Relaxed crystal structures

TiOsP (P-62m), relaxed in PBE:
{"group": "P-62m", "cell": {"a": 6.268, "c": 3.709}, "sites": [["Ti", "3g", 0.5839, 0, 0.5], ["Os", "3f", 0.2521, 0, 0], ["P", "2c", "1/3", "2/3", 0], ["P", "1b", 0, 0, 0.5]]}

TiWP (P-62m), relaxed in PBE:
{"group": "P-62m", "cell": {"a": 6.762, "c": 3.286}, "sites": [["Ti", "3g", 0.597, 0, 0.5], ["W", "3f", 0.259, 0, 0], ["P", "2c", "1/3", "2/3", 0], ["P", "1b", 0, 0, 0.5]]}

Ti2CP (P63/mmc), relaxed in PBE:
{"group": "P6_3/mmc", "cell": {"a": 3.185, "c": 11.5}, "sites": [["Ti", "4f", "1/3", "2/3", 0.1013], ["P", "2d", "1/3", "2/3", 0.75], ["C", "2a", 0, 0, 0]]}

TiOsP (Pnma), relaxed in PBE:
{"group": "Pnma", "cell": {"a": 6.202, "b": 3.817, "c": 7.129}, "sites": [["Ti", "4c", 0.0232, 0.25, 0.6757], ["Os", "4c", 0.1567, 0.25, 0.0586], ["P", "4c", 0.7716, 0.25, 0.127]]}

TiTaP (Pnma), relaxed in PBE:
{"group": "Pnma", "cell": {"a": 6.63, "b": 3.432, "c": 8.197}, "sites": [["Ti", "4c", 0.0302, 0.25, 0.6693], ["Ta", "4c", 0.1466, 0.25, 0.0611], ["P", "4c", 0.7593, 0.25, 0.1463]]}

TiTaP (P-62m), relaxed in PBE:
{"group": "P-62m", "cell": {"a": 6.879, "c": 3.391}, "sites": [["Ti", "3g", 0.5947, 0, 0.5], ["Ta", "3f", 0.2607, 0, 0], ["P", "2c", "1/3", "2/3", 0], ["P", "1b", 0, 0, 0.5]]}

TiIrP (Pnma), relaxed in PBE:
{"group": "Pnma", "cell": {"a": 6.284, "b": 3.739, "c": 7.176}, "sites": [["Ti", "4c", 0.0268, 0.25, 0.6732], ["Ir", "4c", 0.1463, 0.25, 0.0652], ["P", "4c", 0.7559, 0.25, 0.1232]]}

TiOsP (Ima2), relaxed in PBE:
{"group": "Ima2", "cell": {"a": 7.232, "b": 10.947, "c": 6.346}, "sites": [["Ti", "4b", 0.25, -0.0043, 0.584], ["Ti", "4b", 0.25, 0.3024, 0.711], ["Ti", "4b", 0.25, 0.7127, 0.7102], ["Os", "4a", 0, 0, 0.2514], ["Os", "8c", 0.0279, 0.1257, 0.8752], ["P", "8c", 0.0027, 0.3338, 0.0005], ["P", "4b", 0.25, 0.9749, -0.0006]]}

Ti3Ta3P2 (Fmm2), relaxed in PBE:
{"group": "Fmm2", "cell": {"a": 14.327, "b": 14.248, "c": 5.001}, "sites": [["Ta", "8d", 0.0942, 0, 0.2735], ["Ta", "8c", 0, 0.0946, 0.735], ["Ta", "8d", 0.2998, 0, 0.2658], ["Ti", "8c", 0, 0.2969, 0.7555], ["Ti", "16e", 0.1806, 0.1777, 0.5033], ["P", "16e", 0.1439, 0.1501, 0.0032]]}

Ti3W3P2 (Fmm2), relaxed in PBE:
{"group": "Fmm2", "cell": {"a": 14.006, "b": 13.922, "c": 4.9}, "sites": [["W", "8d", 0.0918, 0, 0.2645], ["W", "8c", 0, 0.0901, 0.7419], ["W", "8d", 0.2986, 0, 0.268], ["Ti", "8c", 0, 0.2919, 0.7622], ["Ti", "16e", 0.1797, 0.1737, 0.501], ["P", "16e", 0.1413, 0.1506, -0.0005]]}
